Relaxed structures: P4/nmm ThOTe(001) on F-43m InP(100)

2 cells of ThOTe(001) on 2 of InP(100), with [1-10] along [001]; the film is strained by +0.8% and +0.8% in the plane and −0.9% along its normal. The learned potential PET-MAD placed the film on the substrate, for up to three pairs of terminations. DFT then relaxed up to 6 Å on each side of the interface, with the rest of the substrate held and the rest of the film rigid, and the same atoms of each slab alone.

The strained slab of P4/nmm ThOTe(001) alone (12 O, 12 Te and 12 Th atoms), relaxed in r2SCAN+rVV10:
36
Lattice="4.162 4.162 0 -4.162 4.162 0 0 0 34.56" pbc="T T F"
Te 0.002 2.079 6.881
Te 0.002 6.242 6.881
Th -2.08 4.161 8.451
Th 2.082 4.161 8.451
O -2.079 2.08 9.703
O -4.159 4.16 9.703
O 0.003 4.16 9.703
O -2.079 6.241 9.703
Th 0.002 2.08 10.961
Th 0.002 6.242 10.961
Te -2.079 4.161 12.428
Te 2.084 4.161 12.428
Te 0.003 2.08 14.537
Te 0.003 6.242 14.537
Th -2.079 4.161 16.013
Th 2.084 4.161 16.013
O -2.079 2.08 17.283
O -4.16 4.161 17.283
O 0.003 4.161 17.283
O -2.078 6.242 17.283
Th 0.003 2.08 18.553
Th 0.003 6.242 18.553
Te -2.079 4.161 20.029
Te 2.084 4.161 20.029
Te 0.003 2.08 22.138
Te 0.003 6.242 22.138
Th -2.082 4.161 23.588
Th 2.08 4.161 23.588
O -2.079 2.082 24.841
O -4.159 4.161 24.843
O 0.003 4.161 24.843
O -2.079 6.244 24.841
Th -0.003 2.081 26.066
Th -0.003 6.243 26.066
Te -2.082 4.163 27.603
Te 2.08 4.163 27.603

The interface (16 In, 12 O, 16 P, 12 Te and 12 Th atoms), relaxed in r2SCAN+rVV10:
68
Lattice="4.162 4.162 0 -4.162 4.162 0 0 0 60.48" pbc="T T F"
P 0.004 6.188 7.259
In -1.606 6.25 9.082
In 1.603 6.253 9.092
P -2.086 4.17 10.493
P 2.081 4.167 10.49
In -0.003 0.025 11.989
In -0.002 4.137 11.984
P 0 2.081 13.453
P 0 6.243 13.453
In -2.081 2.081 14.924
In 2.081 2.081 14.924
P -2.081 4.162 16.396
P 2.081 4.162 16.396
In 0 0 17.867
In 0 4.162 17.867
P 0 2.081 19.339
P 0 6.243 19.339
In -2.081 2.081 20.81
In 2.081 2.081 20.81
P -2.081 4.162 22.282
P 2.081 4.162 22.282
In 0 0 23.753
In 0 4.162 23.753
P 0 2.081 25.225
P 0 6.243 25.225
In 2.082 2.081 26.646
In 2.069 6.243 26.755
P 2.211 4.086 28.182
P -1.952 4.239 28.182
In 0.181 0.38 29.652
In 0.18 3.784 29.651
P -1.122 2.082 30.927
Te -2.858 4.15 32.594
Te 1.304 4.178 32.594
Th -0.771 2.083 34.039
Th -0.764 6.245 34.196
O 1.328 2.083 35.368
O 3.392 4.147 35.378
O -0.77 4.181 35.378
O 1.295 6.245 35.383
Th -2.848 4.164 36.641
Th 1.314 4.164 36.641
Te -0.765 2.083 38.105
Te -0.765 6.245 38.105
Te -2.846 4.164 40.215
Te 1.316 4.164 40.215
Th -0.765 2.083 41.691
Th -0.765 6.245 41.691
O 1.316 2.083 42.961
O -0.765 4.164 42.961
O 3.397 4.164 42.961
O 1.316 6.245 42.961
Th -2.846 4.164 44.231
Th 1.316 4.164 44.231
Te -0.765 2.083 45.706
Te -0.765 6.245 45.706
Te -2.846 4.164 47.816
Te 1.316 4.164 47.816
Th -0.769 2.083 49.266
Th -0.769 6.245 49.266
O 1.316 2.084 50.521
O -0.766 4.166 50.519
O 3.396 4.166 50.519
O 1.316 6.246 50.521
Th -2.852 4.165 51.743
Th 1.31 4.165 51.743
Te -0.769 2.085 53.28
Te -0.769 6.248 53.28
